Relaxed point defects in CaLa2Sb2 (I4/mmm)

Each is one defect in a periodic cell, named by the atoms that it adds and removes. Nearby atoms may have rearranged, and its site needn't be the most stable one. Unless it was free, the lattice is the bulk crystal's, which may come from another functional.

One Ca vacancy (Ca9La20Sb20), relaxed in r2SCAN:
49
Lattice="9.3708 4.6854 0 4.6854 -9.3708 0 2.3427 -21.0844 -15.3429" pbc="T T T"
Ca 6.881 -23.308 -15.341
Ca 4.41 -20.737 -15.341
Sb 11.735 -21.131 -12.996
Sb 7.007 -21.037 -12.995
Sb 7.028 -16.398 -12.95
Sb 7.008 -25.711 -12.833
Sb 11.736 -16.454 -12.834
La 9.351 -23.438 -12.317
La 4.633 -18.716 -12.303
La 9.393 -18.73 -12.324
La 14.055 -18.743 -12.309
La 9.426 -14.082 -12.31
La 7.027 -21.08 -9.334
La 7.029 -16.401 -9.341
La 11.715 -16.402 -9.325
La 7.03 -11.717 -9.337
La 11.712 -11.712 -9.321
Sb 4.691 -18.74 -9.213
Sb 9.37 -18.747 -9.231
Sb 4.684 -14.052 -9.22
Sb 9.362 -14.057 -9.225
Sb 9.371 -9.37 -9.212
Sb 7.023 -16.4 -6.13
Sb 7.028 -11.714 -6.131
Sb 11.715 -11.708 -6.111
Sb 7.037 -7.027 -6.118
Sb 11.715 -7.032 -6.123
La 4.687 -14.06 -6.009
La 9.369 -14.053 -6.018
La 4.687 -9.372 -6.022
La 9.369 -9.367 -6.005
La 9.37 -4.683 -6.002
La 7.029 -11.713 -3.034
La 2.395 -7.054 -3.04
La 6.972 -7.003 -3.033
La 11.734 -7.017 -3.026
La 7.006 -2.354 -3.019
Sb 4.705 -9.429 -2.51
Sb 4.663 -4.63 -2.509
Sb 9.371 -4.686 -2.393
Sb 9.349 -9.325 -2.346
Sb 9.392 -0.048 -2.348
Ca 9.465 -6.883 0
Ca 2.618 -5.033 -0.002
Ca 6.665 -4.929 0.001
Ca 12.077 -4.442 -0.001
Ca 9.277 -2.488 0
Ca 7.028 0 0
Ca 9.518 2.223 -0.002

One La vacancy (Ca10La19Sb20), relaxed in r2SCAN:
49
Lattice="9.3708 4.6854 0 4.6854 -9.3708 0 2.3427 -21.0844 -15.3429" pbc="T T T"
Ca 4.698 -25.774 -15.325
Ca 14.057 -25.771 -15.331
Ca 7.027 -23.427 -15.331
Ca 11.711 -23.441 -15.327
Ca 9.358 -21.08 -15.326
Ca 11.719 -18.728 -15.323
Sb 7.028 -25.772 -12.984
Sb 7.028 -21.081 -12.985
Sb 11.715 -21.084 -12.968
Sb 7.029 -16.401 -12.985
Sb 11.717 -16.398 -12.98
La 4.686 -18.742 -12.352
La 9.368 -23.446 -12.31
La 9.355 -18.737 -12.302
La 14.06 -18.723 -12.302
La 9.391 -14.062 -12.302
La 7.026 -21.083 -9.336
La 7.026 -16.402 -9.337
La 7.027 -11.714 -9.332
La 11.717 -11.716 -9.337
Sb 4.684 -18.742 -9.221
Sb 9.37 -18.742 -9.202
La 11.715 -16.396 -9.238
Sb 4.683 -14.055 -9.216
Sb 9.367 -14.056 -9.201
Sb 9.37 -9.372 -9.202
Sb 7.022 -16.412 -6.118
Sb 7.043 -11.721 -6.115
Sb 11.701 -11.706 -6.117
Sb 11.722 -7.014 -6.118
La 4.685 -14.056 -6.023
La 9.406 -14.096 -5.99
La 4.725 -9.335 -5.99
La 9.336 -9.33 -5.99
Sb 7.03 -7.027 -5.959
La 9.331 -4.718 -6.002
La 7.015 -11.689 -3.034
La 2.365 -7.015 -3.036
La 11.689 -7.04 -3.036
La 7.04 -2.365 -3.035
Sb 9.37 0 -2.35
Sb 4.612 -9.443 -2.321
Sb 9.441 -9.442 -2.322
Sb 4.613 -4.614 -2.322
Sb 9.443 -4.615 -2.322
Ca 4.73 -7.034 -0.121
Ca 9.326 -7.024 -0.123
Ca 7.024 -4.733 -0.128
Ca 2.346 0.047 -0.123

One Sb vacancy (Ca10La20Sb19), relaxed in r2SCAN:
49
Lattice="9.3708 4.6854 0 4.6854 -9.3708 0 2.3427 -21.0844 -15.3429" pbc="T T T"
Ca 14.056 -25.769 -15.341
Ca 11.726 -18.734 -15.333
Sb 7.032 -25.773 -12.992
Sb 7.023 -21.08 -12.992
Sb 11.711 -21.08 -12.985
Sb 7.026 -16.397 -12.992
Sb 11.716 -16.394 -12.958
La 9.368 -23.428 -12.29
La 4.694 -18.731 -12.276
La 9.359 -18.745 -12.284
La 14.067 -18.744 -12.285
La 9.366 -14.049 -12.284
La 11.713 -16.4 -9.42
La 7.028 -21.077 -9.333
La 7.029 -16.408 -9.333
La 7.037 -11.715 -9.334
La 11.706 -11.714 -9.334
Sb 4.663 -18.761 -9.17
Sb 9.392 -18.727 -9.176
Sb 4.686 -14.057 -9.202
Sb 9.388 -14.079 -9.175
Sb 9.353 -9.351 -9.177
Sb 7.047 -16.402 -6.137
Sb 7.033 -11.695 -6.137
Sb 11.707 -11.728 -6.14
Sb 11.693 -7.022 -6.137
La 4.684 -14.055 -5.991
La 9.309 -14.007 -5.972
La 4.636 -9.434 -5.972
La 9.431 -9.417 -5.973
La 9.418 -4.62 -5.967
La 7.029 -7.031 -3.202
La 7.022 -11.71 -3.055
La 2.348 -7.024 -3.055
La 11.713 -7.032 -3.055
La 7.035 -2.348 -3.058
Sb 4.69 -9.366 -2.36
Sb 9.364 -9.369 -2.369
Sb 4.694 -4.692 -2.369
Sb 9.371 -4.693 -2.369
Sb 9.372 0 -2.355
Ca 4.714 -7.032 -0.024
Ca 9.343 -7.023 -0.037
Ca 2.351 -4.698 -0.003
Ca 7.023 -4.712 -0.037
Ca 4.685 -2.343 -0.011
Ca 9.359 -2.349 -0.003
Ca 2.35 0.027 -0.025
Ca 7.02 0.014 -0.003
